Relaxed structures from a DFT study of SiCl2F2 adsorbed on Si-terminated TaSi2(10-12)

They can include metastable forms and reference structures, such as a clean host or a free molecule. Learned potentials proposed many of the starting structures, and made any amorphous part.

A slab (Cl2F2Si61Ta27), relaxed in rev-vdW-DF2 with the first 45 atoms held:
92
Lattice="14.3049 0 0 -4.6427 10.6756 0 0 0 25" pbc="T T F"
Si 10.787 1.638 6
Si 6.519 2.264 6.038
Si -0.298 5.197 6
Si 9.74 5.822 6.038
Si 2.923 8.755 6
Si -1.344 9.381 6.038
Si 13.721 0.529 6.488
Si 2.636 4.087 6.488
Si 5.857 7.646 6.488
Ta 8.317 0.564 6.88
Si 4.068 1.101 6.86
Ta 11.538 4.123 6.88
Si 7.289 4.66 6.86
Ta 0.454 7.681 6.88
Si 10.509 8.218 6.86
Ta 0.257 3.004 7.31
Ta 3.478 6.563 7.31
Ta 6.698 10.121 7.31
Ta 1.67 0.107 7.74
Ta 4.891 3.665 7.74
Ta 8.112 7.224 7.74
Si 9.069 3.049 7.759
Si -2.015 6.607 7.759
Si 1.205 10.166 7.759
Si 12.182 1.921 8.132
Si 1.098 5.48 8.132
Si 4.319 9.038 8.132
Si 6.761 2.045 8.581
Si 2.493 2.671 8.62
Si 9.981 5.604 8.581
Si 5.714 6.229 8.62
Si -1.103 9.162 8.581
Si 8.935 9.788 8.62
Si 9.695 0.936 9.069
Si -1.389 4.494 9.069
Si 1.831 8.053 9.069
Si 0.042 1.508 9.442
Si 3.263 5.067 9.442
Si 6.483 8.625 9.442
Ta 4.291 0.971 9.461
Ta 7.512 4.53 9.461
Ta 10.733 8.088 9.461
Ta 10.536 3.411 9.891
Ta -0.548 6.97 9.891
Ta 2.672 10.528 9.891
Ta 11.949 0.514 10.302
Si 5.047 3.442 10.312
Ta 0.865 4.073 10.3
Si 8.267 7.001 10.312
Ta 4.086 7.632 10.301
Si -2.817 10.559 10.312
Si 8.179 2.326 10.697
Si 11.4 5.884 10.698
Si 0.315 9.443 10.697
Si 12.777 3.083 11.173
Si 1.693 6.641 11.172
Si 4.914 10.201 11.175
Si 2.702 2.46 11.26
Si 5.922 6.018 11.259
Si 9.144 9.576 11.26
Si 5.648 1.36 11.715
Si 8.87 4.918 11.714
Si -2.215 8.477 11.714
Ta 0.288 1.411 12.021
Ta 3.509 4.969 12.022
Ta 6.729 8.528 12.023
Si 10.404 1.926 12.21
Si -0.682 5.485 12.212
Si 2.54 9.044 12.21
Ta 3.324 0.23 12.387
Ta 6.544 3.789 12.387
Ta 9.766 7.347 12.387
Ta 7.913 0.915 12.84
Ta 11.134 4.473 12.84
Ta 0.05 8.032 12.84
Si 12.213 0.264 12.944
Si 1.124 3.828 12.935
Si 4.346 7.382 12.943
Si 4.155 2.668 13.241
Si 7.377 6.226 13.239
Si -3.707 9.785 13.24
Si 12.762 2.643 13.575
Si 8.866 3.314 13.62
Si 1.689 6.211 13.574
Si -2.217 6.873 13.623
Si 4.897 9.759 13.576
Si 1.002 10.432 13.621
F 2.518 4.264 16.407
Cl 0.999 1.734 16.497
F -0.026 4.503 16.471
Si 1.193 3.67 17.045
Cl 1.267 3.89 19.05

A slab (Cl2F2Si61Ta27), relaxed in rev-vdW-DF2 with the first 45 atoms held:
92
Lattice="14.3049 0 0 -4.6427 10.6756 0 0 0 25" pbc="T T F"
Si 10.787 1.638 6
Si 6.519 2.264 6.038
Si -0.298 5.197 6
Si 9.74 5.822 6.038
Si 2.923 8.755 6
Si -1.344 9.381 6.038
Si 13.721 0.529 6.488
Si 2.636 4.087 6.488
Si 5.857 7.646 6.488
Ta 8.317 0.564 6.88
Si 4.068 1.101 6.86
Ta 11.538 4.123 6.88
Si 7.289 4.66 6.86
Ta 0.454 7.681 6.88
Si 10.509 8.218 6.86
Ta 0.257 3.004 7.31
Ta 3.478 6.563 7.31
Ta 6.698 10.121 7.31
Ta 1.67 0.107 7.74
Ta 4.891 3.665 7.74
Ta 8.112 7.224 7.74
Si 9.069 3.049 7.759
Si -2.015 6.607 7.759
Si 1.205 10.166 7.759
Si 12.182 1.921 8.132
Si 1.098 5.48 8.132
Si 4.319 9.038 8.132
Si 6.761 2.045 8.581
Si 2.493 2.671 8.62
Si 9.981 5.604 8.581
Si 5.714 6.229 8.62
Si -1.103 9.162 8.581
Si 8.935 9.788 8.62
Si 9.695 0.936 9.069
Si -1.389 4.494 9.069
Si 1.831 8.053 9.069
Si 0.042 1.508 9.442
Si 3.263 5.067 9.442
Si 6.483 8.625 9.442
Ta 4.291 0.971 9.461
Ta 7.512 4.53 9.461
Ta 10.733 8.088 9.461
Ta 10.536 3.411 9.891
Ta -0.548 6.97 9.891
Ta 2.672 10.528 9.891
Ta 11.949 0.514 10.3
Si 5.047 3.442 10.312
Ta 0.865 4.073 10.301
Si 8.267 7 10.312
Ta 4.086 7.631 10.302
Si -2.817 10.559 10.312
Si 8.179 2.326 10.697
Si 11.399 5.884 10.697
Si 0.315 9.443 10.698
Si 12.777 3.082 11.169
Si 1.693 6.643 11.175
Si 4.913 10.201 11.173
Si 2.701 2.459 11.259
Si 5.923 6.018 11.26
Si 9.142 9.577 11.261
Si 5.649 1.36 11.714
Si 8.869 4.919 11.714
Si -2.215 8.477 11.714
Ta 0.288 1.411 12.023
Ta 3.508 4.969 12.023
Ta 6.729 8.528 12.021
Si 10.402 1.926 12.213
Si -0.681 5.486 12.21
Si 2.54 9.043 12.211
Ta 3.324 0.23 12.387
Ta 6.545 3.789 12.387
Ta 9.766 7.347 12.386
Ta 7.913 0.915 12.839
Ta 11.134 4.474 12.84
Ta 0.05 8.032 12.84
Si 12.207 0.271 12.936
Si 1.125 3.824 12.943
Si 4.348 7.381 12.944
Si 4.156 2.668 13.239
Si 7.377 6.228 13.24
Si -3.705 9.784 13.24
Si 12.781 2.661 13.571
Si 8.866 3.316 13.622
Si 1.678 6.202 13.577
Si -2.219 6.874 13.622
Si 4.901 9.762 13.575
Si 1.003 10.432 13.621
F 13.819 0.845 16.407
Cl 7.775 8.924 16.445
Cl 10.911 1.229 16.71
Si 12.575 0.151 17.107
F 12.843 0.148 18.666

A slab (Cl2F2Si61Ta27), relaxed in rev-vdW-DF2 with the first 45 atoms held:
92
Lattice="14.3049 0 0 -4.6427 10.6756 0 0 0 25" pbc="T T F"
Si 10.787 1.638 6
Si 6.519 2.264 6.038
Si -0.298 5.197 6
Si 9.74 5.822 6.038
Si 2.923 8.755 6
Si -1.344 9.381 6.038
Si 13.721 0.529 6.488
Si 2.636 4.087 6.488
Si 5.857 7.646 6.488
Ta 8.317 0.564 6.88
Si 4.068 1.101 6.86
Ta 11.538 4.123 6.88
Si 7.289 4.66 6.86
Ta 0.454 7.681 6.88
Si 10.509 8.218 6.86
Ta 0.257 3.004 7.31
Ta 3.478 6.563 7.31
Ta 6.698 10.121 7.31
Ta 1.67 0.107 7.74
Ta 4.891 3.665 7.74
Ta 8.112 7.224 7.74
Si 9.069 3.049 7.759
Si -2.015 6.607 7.759
Si 1.205 10.166 7.759
Si 12.182 1.921 8.132
Si 1.098 5.48 8.132
Si 4.319 9.038 8.132
Si 6.761 2.045 8.581
Si 2.493 2.671 8.62
Si 9.981 5.604 8.581
Si 5.714 6.229 8.62
Si -1.103 9.162 8.581
Si 8.935 9.788 8.62
Si 9.695 0.936 9.069
Si -1.389 4.494 9.069
Si 1.831 8.053 9.069
Si 0.042 1.508 9.442
Si 3.263 5.067 9.442
Si 6.483 8.625 9.442
Ta 4.291 0.971 9.461
Ta 7.512 4.53 9.461
Ta 10.733 8.088 9.461
Ta 10.536 3.411 9.891
Ta -0.548 6.97 9.891
Ta 2.672 10.528 9.891
Ta 11.949 0.514 10.302
Si 5.047 3.442 10.312
Ta 0.865 4.073 10.3
Si 8.268 7.001 10.312
Ta 4.086 7.632 10.302
Si -2.817 10.559 10.312
Si 8.179 2.326 10.698
Si 11.4 5.884 10.698
Si 0.315 9.442 10.697
Si 12.776 3.083 11.174
Si 1.693 6.641 11.171
Si 4.914 10.201 11.175
Si 2.701 2.46 11.261
Si 5.922 6.018 11.259
Si 9.144 9.576 11.26
Si 5.648 1.36 11.714
Si 8.87 4.918 11.714
Si -2.215 8.477 11.714
Ta 0.288 1.411 12.021
Ta 3.509 4.969 12.023
Ta 6.729 8.528 12.023
Si 10.404 1.926 12.211
Si -0.682 5.485 12.212
Si 2.54 9.044 12.21
Ta 3.324 0.23 12.386
Ta 6.545 3.789 12.387
Ta 9.766 7.347 12.387
Ta 7.913 0.915 12.84
Ta 11.134 4.473 12.84
Ta 0.05 8.032 12.84
Si 12.212 0.265 12.944
Si 1.123 3.829 12.935
Si 4.346 7.382 12.943
Si 4.157 2.667 13.241
Si 7.377 6.226 13.239
Si -3.707 9.786 13.24
Si 12.766 2.646 13.576
Si 8.866 3.314 13.62
Si 1.691 6.214 13.573
Si -2.217 6.874 13.623
Si 4.898 9.76 13.577
Si 1.002 10.432 13.621
F 2.576 4.46 16.439
Cl 1.26 1.819 16.462
F 0.021 4.498 16.504
Si 1.302 3.749 17.06
Cl 1.359 3.922 19.071

A slab (Cl2F2Si61Ta27), relaxed in rev-vdW-DF2 with the first 45 atoms held:
92
Lattice="14.3049 0 0 -4.6427 10.6756 0 0 0 25" pbc="T T F"
Si 10.787 1.638 6
Si 6.519 2.264 6.038
Si -0.298 5.197 6
Si 9.74 5.822 6.038
Si 2.923 8.755 6
Si -1.344 9.381 6.038
Si 13.721 0.529 6.488
Si 2.636 4.087 6.488
Si 5.857 7.646 6.488
Ta 8.317 0.564 6.88
Si 4.068 1.101 6.86
Ta 11.538 4.123 6.88
Si 7.289 4.66 6.86
Ta 0.454 7.681 6.88
Si 10.509 8.218 6.86
Ta 0.257 3.004 7.31
Ta 3.478 6.563 7.31
Ta 6.698 10.121 7.31
Ta 1.67 0.107 7.74
Ta 4.891 3.665 7.74
Ta 8.112 7.224 7.74
Si 9.069 3.049 7.759
Si -2.015 6.607 7.759
Si 1.205 10.166 7.759
Si 12.182 1.921 8.132
Si 1.098 5.48 8.132
Si 4.319 9.038 8.132
Si 6.761 2.045 8.581
Si 2.493 2.671 8.62
Si 9.981 5.604 8.581
Si 5.714 6.229 8.62
Si -1.103 9.162 8.581
Si 8.935 9.788 8.62
Si 9.695 0.936 9.069
Si -1.389 4.494 9.069
Si 1.831 8.053 9.069
Si 0.042 1.508 9.442
Si 3.263 5.067 9.442
Si 6.483 8.625 9.442
Ta 4.291 0.971 9.461
Ta 7.512 4.53 9.461
Ta 10.733 8.088 9.461
Ta 10.536 3.411 9.891
Ta -0.548 6.97 9.891
Ta 2.672 10.528 9.891
Ta 11.949 0.514 10.301
Si 5.047 3.442 10.312
Ta 0.865 4.073 10.301
Si 8.267 7 10.313
Ta 4.086 7.631 10.302
Si -2.817 10.559 10.312
Si 8.178 2.326 10.697
Si 11.399 5.884 10.697
Si 0.315 9.443 10.697
Si 12.777 3.083 11.173
Si 1.693 6.642 11.175
Si 4.914 10.201 11.172
Si 2.702 2.459 11.259
Si 5.923 6.018 11.26
Si 9.142 9.576 11.259
Si 5.649 1.36 11.714
Si 8.87 4.919 11.714
Si -2.213 8.476 11.712
Ta 0.288 1.411 12.021
Ta 3.509 4.969 12.023
Ta 6.73 8.528 12.022
Si 10.402 1.925 12.212
Si -0.682 5.485 12.21
Si 2.539 9.043 12.208
Ta 3.324 0.23 12.387
Ta 6.545 3.789 12.388
Ta 9.765 7.348 12.387
Ta 7.913 0.913 12.838
Ta 11.134 4.474 12.84
Ta 0.05 8.031 12.84
Si 12.209 0.268 12.94
Si 1.126 3.823 12.943
Si 4.349 7.378 12.945
Si 4.155 2.668 13.239
Si 7.377 6.228 13.241
Si -3.703 9.785 13.234
Si 12.771 2.649 13.575
Si 8.865 3.316 13.621
Si 1.677 6.201 13.577
Si -2.219 6.874 13.621
Si 4.891 9.753 13.571
Si 1.004 10.431 13.621
F 6.676 9.189 16.404
Cl 13.809 0.087 16.604
Cl 10.727 1.39 16.707
Si 7.241 10.469 17.151
F 7.174 10.182 18.705

A slab (Cl2F2Si61Ta27), relaxed in rev-vdW-DF2 with the first 45 atoms held:
92
Lattice="14.3049 0 0 -4.6427 10.6756 0 0 0 25" pbc="T T F"
Si 10.787 1.638 6
Si 6.519 2.264 6.038
Si -0.298 5.197 6
Si 9.74 5.822 6.038
Si 2.923 8.755 6
Si -1.344 9.381 6.038
Si 13.721 0.529 6.488
Si 2.636 4.087 6.488
Si 5.857 7.646 6.488
Ta 8.317 0.564 6.88
Si 4.068 1.101 6.86
Ta 11.538 4.123 6.88
Si 7.289 4.66 6.86
Ta 0.454 7.681 6.88
Si 10.509 8.218 6.86
Ta 0.257 3.004 7.31
Ta 3.478 6.563 7.31
Ta 6.698 10.121 7.31
Ta 1.67 0.107 7.74
Ta 4.891 3.665 7.74
Ta 8.112 7.224 7.74
Si 9.069 3.049 7.759
Si -2.015 6.607 7.759
Si 1.205 10.166 7.759
Si 12.182 1.921 8.132
Si 1.098 5.48 8.132
Si 4.319 9.038 8.132
Si 6.761 2.045 8.581
Si 2.493 2.671 8.62
Si 9.981 5.604 8.581
Si 5.714 6.229 8.62
Si -1.103 9.162 8.581
Si 8.935 9.788 8.62
Si 9.695 0.936 9.069
Si -1.389 4.494 9.069
Si 1.831 8.053 9.069
Si 0.042 1.508 9.442
Si 3.263 5.067 9.442
Si 6.483 8.625 9.442
Ta 4.291 0.971 9.461
Ta 7.512 4.53 9.461
Ta 10.733 8.088 9.461
Ta 10.536 3.411 9.891
Ta -0.548 6.97 9.891
Ta 2.672 10.528 9.891
Ta 11.949 0.514 10.302
Si 5.047 3.442 10.312
Ta 0.865 4.073 10.3
Si 8.267 7.001 10.312
Ta 4.086 7.632 10.302
Si -2.817 10.559 10.312
Si 8.179 2.326 10.698
Si 11.4 5.884 10.698
Si 0.315 9.442 10.697
Si 12.776 3.083 11.174
Si 1.693 6.641 11.172
Si 4.914 10.201 11.175
Si 2.701 2.46 11.261
Si 5.922 6.018 11.259
Si 9.143 9.576 11.26
Si 5.648 1.36 11.714
Si 8.87 4.918 11.714
Si -2.215 8.477 11.714
Ta 0.288 1.411 12.021
Ta 3.509 4.969 12.023
Ta 6.729 8.528 12.023
Si 10.404 1.926 12.211
Si -0.682 5.486 12.211
Si 2.54 9.044 12.21
Ta 3.324 0.23 12.386
Ta 6.545 3.789 12.387
Ta 9.766 7.347 12.387
Ta 7.913 0.915 12.84
Ta 11.134 4.473 12.84
Ta 0.05 8.032 12.84
Si 12.212 0.265 12.944
Si 1.123 3.829 12.935
Si 4.346 7.382 12.944
Si 4.157 2.667 13.24
Si 7.377 6.226 13.239
Si -3.707 9.785 13.239
Si 12.768 2.648 13.577
Si 8.866 3.314 13.62
Si 1.69 6.213 13.574
Si -2.217 6.874 13.623
Si 4.899 9.761 13.577
Si 1.001 10.432 13.621
Cl 1.336 1.765 16.433
F 0.062 4.426 16.547
F 2.615 4.425 16.458
Si 1.357 3.681 17.075
Cl 1.432 3.808 19.088
